Relaxed surfaces of CoIr2Hf3Bi3 (Imm2)

Miller indices refer to the conventional cell with roughly a = 4.5 Å, b = 13.4 Å, c = 6.3 Å. A slab's termination, or an adsorbate's site, needn't be the most stable one. Unless it was free, the lattice is the bulk crystal's, which may come from another functional.

A (010) slab (6 Bi, 2 Co, 6 Hf and 4 Ir atoms), relaxed in r2SCAN:
18
Lattice="4.4767 0 0 0 6.3498 0 0 0 26.1694" pbc="T T F"
Bi 2.238 1.773 7.243
Hf 2.238 4.789 7.717
Ir 0 6.28 7.68
Hf 0 1.528 9.638
Co 2.238 3.204 9.713
Bi 0 4.575 9.815
Bi 2.238 1.646 11.859
Hf 2.238 4.771 11.975
Ir 0 6.341 11.964
Hf 0 1.596 14.194
Ir 2.238 3.167 14.205
Bi 0 4.82 14.311
Bi 2.238 1.4 16.355
Co 0 0.029 16.456
Hf 2.238 4.703 16.532
Hf 0 1.614 18.452
Ir 2.238 3.105 18.489
Bi 0 4.948 18.926

A (100) slab (15 Bi, 5 Co, 15 Hf and 10 Ir atoms), relaxed in r2SCAN:
45
Lattice="6.3498 0 0 0 13.4279 0 0 0 23.9534" pbc="T T F"
Bi 4.654 2.139 7.167
Bi 4.654 11.289 7.167
Bi 4.548 6.714 7.271
Co 0.01 0 7.737
Hf 1.487 2.176 7.663
Ir 0.036 4.441 7.663
Hf 1.521 6.714 7.681
Ir 0.036 8.987 7.663
Hf 1.487 11.252 7.663
Hf 4.831 0 9.647
Ir 3.188 2.233 9.72
Hf 4.828 4.491 9.674
Co 3.139 6.714 9.723
Hf 4.828 8.937 9.674
Ir 3.188 11.195 9.72
Bi 1.56 0 9.825
Bi 1.725 4.539 9.784
Bi 1.725 8.889 9.784
Co 0.069 0 11.977
Bi 4.859 2.143 11.977
Hf 1.625 2.229 11.977
Ir 0.031 4.483 11.977
Hf 1.577 6.714 11.977
Bi 4.649 6.714 11.977
Ir 0.031 8.944 11.977
Hf 1.625 11.199 11.977
Bi 4.859 11.285 11.977
Bi 1.56 0 14.129
Ir 3.188 2.233 14.234
Bi 1.725 4.539 14.169
Co 3.139 6.714 14.23
Bi 1.725 8.889 14.169
Ir 3.188 11.195 14.234
Hf 4.831 0 14.307
Hf 4.828 4.491 14.279
Hf 4.828 8.937 14.279
Co 0.01 0 16.216
Hf 1.487 2.176 16.291
Ir 0.036 4.441 16.291
Hf 1.521 6.714 16.272
Ir 0.036 8.987 16.291
Hf 1.487 11.252 16.291
Bi 4.548 6.714 16.683
Bi 4.654 2.139 16.786
Bi 4.654 11.289 16.786

A (132) slab (15 Bi, 5 Co, 15 Hf and 10 Ir atoms), relaxed in r2SCAN with the first 9 atoms held:
45
Lattice="7.7568 0 0 0.0154 10.9765 0 0 0 24.1241" pbc="T T F"
Bi 5.216 4.629 11.983
Bi 2.62 0.871 12.141
Hf 7.738 2.736 12.052
Ir 2.593 3.65 12.066
Hf 2.604 6.394 12.07
Co 5.173 7.307 12.064
Bi 7.672 8.189 12.066
Hf 5.178 10.052 12.062
Ir 7.756 10.968 12.056
Bi 0.181 8.237 7.25
Bi 2.648 0.76 7.261
Bi 5.391 4.417 7.327
Ir 2.59 3.648 7.745
Hf 2.698 6.342 7.733
Ir 5.206 7.329 7.75
Hf 5.312 10.016 7.746
Hf 0.085 2.646 7.774
Co 0.021 10.972 7.812
Hf 1.256 10.093 9.735
Bi 6.462 0.996 9.822
Hf 3.886 2.773 9.759
Co 6.515 3.622 9.811
Hf 6.438 6.387 9.757
Ir 1.314 7.29 9.801
Ir 3.916 10.97 9.804
Bi 1.18 4.561 9.873
Bi 3.885 8.232 9.951
Bi 6.322 0.901 14.248
Bi 3.89 8.29 14.167
Ir 6.467 3.631 14.319
Bi 1.289 4.559 14.32
Hf 6.427 6.403 14.349
Ir 1.323 7.302 14.325
Co 3.931 10.906 14.311
Hf 3.829 2.755 14.387
Hf 1.302 10.07 14.376
Co 2.609 3.618 16.316
Hf 0.109 2.648 16.377
Hf 2.702 6.299 16.379
Ir 5.174 7.29 16.375
Hf 5.221 9.984 16.357
Ir 7.744 10.951 16.377
Bi 2.77 0.845 16.739
Bi 5.235 4.394 16.877
Bi 0.169 8.095 16.924

A (130) slab (24 Bi, 8 Co, 24 Hf and 16 Ir atoms), relaxed in r2SCAN:
72
Lattice="6.3498 0 0 0 18.9915 0 0 0 27.6755" pbc="T T F"
Ir 0.001 9.47 7.866
Ir 6.324 15.887 7.85
Co 0.019 3.127 7.957
Bi 4.587 4.884 8.725
Bi 1.813 14.058 8.731
Bi 1.713 1.34 8.859
Bi 1.862 7.71 8.858
Bi 4.495 11.232 8.87
Bi 4.567 17.742 8.867
Hf 1.403 4.522 9.244
Hf 4.884 14.424 9.233
Hf 5.025 1.724 9.302
Hf 4.866 8.087 9.297
Hf 1.488 10.869 9.27
Hf 1.355 17.347 9.317
Ir 3.177 3.146 10.692
Ir 6.336 6.322 10.69
Co 3.173 9.48 10.725
Ir 0.016 12.667 10.674
Ir 3.162 15.853 10.696
Co 6.342 18.987 10.749
Hf 1.572 1.565 12.175
Hf 4.77 4.745 12.18
Hf 1.571 7.93 12.158
Hf 4.77 11.055 12.162
Hf 1.6 14.255 12.183
Hf 4.761 17.419 12.176
Bi 4.802 1.526 12.288
Bi 4.64 7.894 12.335
Bi 1.653 11.039 12.272
Bi 1.661 4.814 12.354
Bi 4.823 14.298 12.358
Bi 1.474 17.403 12.352
Ir 0.001 3.184 13.831
Co 3.169 6.336 13.833
Ir 0.006 9.483 13.831
Ir 3.181 12.673 13.845
Co 6.344 15.82 13.842
Ir 3.176 18.972 13.844
Bi 4.649 4.752 15.323
Bi 1.648 7.857 15.317
Bi 1.465 14.262 15.341
Bi 4.836 17.342 15.321
Bi 1.628 1.638 15.388
Bi 4.828 11.117 15.403
Hf 4.747 1.599 15.501
Hf 1.587 4.737 15.5
Hf 4.775 7.901 15.493
Hf 1.595 11.101 15.513
Hf 4.746 14.226 15.518
Hf 1.595 17.41 15.496
Co 3.167 3.169 16.927
Ir 0.002 0.018 16.983
Ir 6.337 6.302 16.979
Ir 3.191 9.489 17.002
Co 6.348 12.676 16.95
Ir 3.161 15.834 16.985
Hf 1.85 1.44 18.373
Hf 4.53 4.808 18.359
Hf 1.709 7.732 18.443
Hf 4.662 11.287 18.406
Hf 1.691 14.068 18.379
Hf 4.578 17.633 18.431
Bi 4.888 1.824 18.817
Bi 1.392 4.413 18.809
Bi 1.32 10.924 18.805
Bi 5.037 14.446 18.818
Bi 4.988 8.098 18.945
Bi 1.412 17.272 18.95
Co 3.194 0.037 19.719
Ir 3.15 6.269 19.825
Ir 3.176 12.686 19.809

A (101) slab (9 Bi, 3 Co, 9 Hf and 6 Ir atoms), relaxed in r2SCAN with the first 9 atoms held:
27
Lattice="7.7568 0 0 -3.8659 6.7247 0 0 0 24.2117" pbc="T T F"
Bi 1.335 2.307 11.159
Bi 5.083 4.465 11.257
Bi 1.338 6.632 11.257
Ir 6.468 2.221 12.137
Co 2.584 4.465 12.139
Ir -1.298 6.715 12.137
Hf 3.857 2.234 13.052
Hf 0.014 4.457 13.052
Hf 3.88 6.706 13.053
Bi 0.05 0.086 7.595
Bi 3.774 2.226 7.593
Bi 0.048 4.381 7.593
Co 1.294 2.237 8.535
Ir 5.17 4.471 8.487
Ir 1.299 6.71 8.487
Hf 6.466 2.228 9.371
Hf 2.585 4.467 9.356
Hf -1.291 6.716 9.371
Bi 2.617 4.524 14.81
Bi 6.494 2.153 14.929
Bi -1.37 6.703 14.929
Co 3.87 6.69 15.743
Ir 3.864 2.225 15.857
Ir 0.003 4.459 15.857
Hf 1.278 2.209 16.623
Hf 5.13 4.49 16.607
Hf 1.336 6.685 16.607

A (031) slab (9 Bi, 3 Co, 9 Hf and 6 Ir atoms), relaxed in r2SCAN with the first 9 atoms held:
27
Lattice="4.4767 0 0 2.2383 11.6532 0 0 0 24.2567" pbc="T T F"
Hf 2.238 1.289 11.158
Hf 4.477 5.164 11.175
Hf 2.238 9.036 11.188
Ir 4.477 2.582 12.08
Co 2.238 6.463 12.09
Ir 4.477 10.339 12.096
Bi 4.477 7.667 12.939
Bi 2.238 3.965 12.977
Bi 2.238 11.649 13.098
Hf 4.477 0.017 7.605
Hf 2.238 3.808 7.629
Hf 4.477 7.734 7.611
Co 2.238 1.28 8.447
Ir 4.477 5.125 8.381
Ir 2.238 9.06 8.368
Bi 4.477 2.48 9.293
Bi 4.477 10.433 9.302
Bi 2.238 6.454 9.426
Hf 4.477 2.571 14.878
Hf 2.238 6.48 14.865
Hf 4.477 10.35 14.86
Ir 2.238 3.874 15.729
Ir 4.477 7.766 15.72
Co 2.238 11.652 15.706
Bi 2.238 1.202 16.555
Bi 2.238 9.163 16.626
Bi 4.477 5.181 16.703

A (001) slab (24 Bi, 8 Co, 24 Hf and 16 Ir atoms), relaxed in r2SCAN with the first 30 atoms held:
72
Lattice="8.9534 0 0 4.4767 13.4279 0 0 0 27.7035" pbc="T T F"
Bi 4.477 6.714 12.152
Bi 8.953 6.714 12.152
Hf 2.238 0 12.264
Hf 6.715 0 12.264
Bi 4.477 2.164 12.323
Bi 8.953 2.164 12.323
Hf 2.238 4.494 12.262
Hf 6.715 4.494 12.262
Hf 6.715 8.934 12.262
Hf 11.192 8.934 12.262
Bi 4.477 11.264 12.323
Bi 8.953 11.264 12.323
Ir 4.477 4.486 13.85
Ir 8.953 4.486 13.85
Ir 4.477 8.942 13.85
Ir 8.953 8.942 13.85
Co 0 0 13.854
Co 4.477 0 13.854
Bi 2.238 0 15.327
Bi 6.715 0 15.327
Hf 4.477 2.22 15.437
Hf 8.953 2.22 15.437
Hf 4.477 6.714 15.439
Hf 8.953 6.714 15.439
Hf 4.477 11.208 15.437
Hf 8.953 11.208 15.437
Bi 2.238 4.55 15.498
Bi 6.715 4.55 15.498
Bi 6.715 8.878 15.498
Bi 11.192 8.878 15.498
Ir 8.953 4.48 7.836
Ir 4.477 8.948 7.836
Co 4.477 0 7.947
Bi 2.01 0 8.755
Bi 6.944 0 8.755
Bi 2.54 4.54 8.902
Bi 6.413 4.54 8.902
Bi 7.017 8.887 8.902
Bi 10.89 8.887 8.902
Hf 4.477 1.987 9.232
Hf 8.953 2.413 9.214
Hf 4.477 11.015 9.214
Hf 8.953 11.441 9.232
Hf 8.953 6.518 9.251
Hf 4.477 6.91 9.251
Ir 2.235 2.233 10.707
Ir 6.718 2.233 10.707
Co 2.238 6.714 10.704
Co 6.715 6.714 10.704
Ir 6.712 11.195 10.707
Ir 11.195 11.195 10.707
Ir 2.238 2.24 16.997
Ir 6.715 2.24 16.997
Co 2.238 6.714 16.986
Co 6.715 6.714 16.986
Ir 6.715 11.188 16.997
Ir 11.192 11.188 16.997
Hf 1.96 0 18.449
Hf 6.993 0 18.449
Hf 2.405 4.512 18.476
Hf 6.548 4.512 18.476
Hf 6.882 8.916 18.476
Hf 11.025 8.916 18.476
Bi 8.953 6.44 18.669
Bi 4.477 6.988 18.669
Bi 4.477 1.91 18.934
Bi 8.953 11.518 18.934
Bi 8.953 2.477 18.959
Bi 4.477 10.951 18.959
Co 0 0 19.769
Ir 4.477 4.49 19.845
Ir 8.953 8.938 19.845
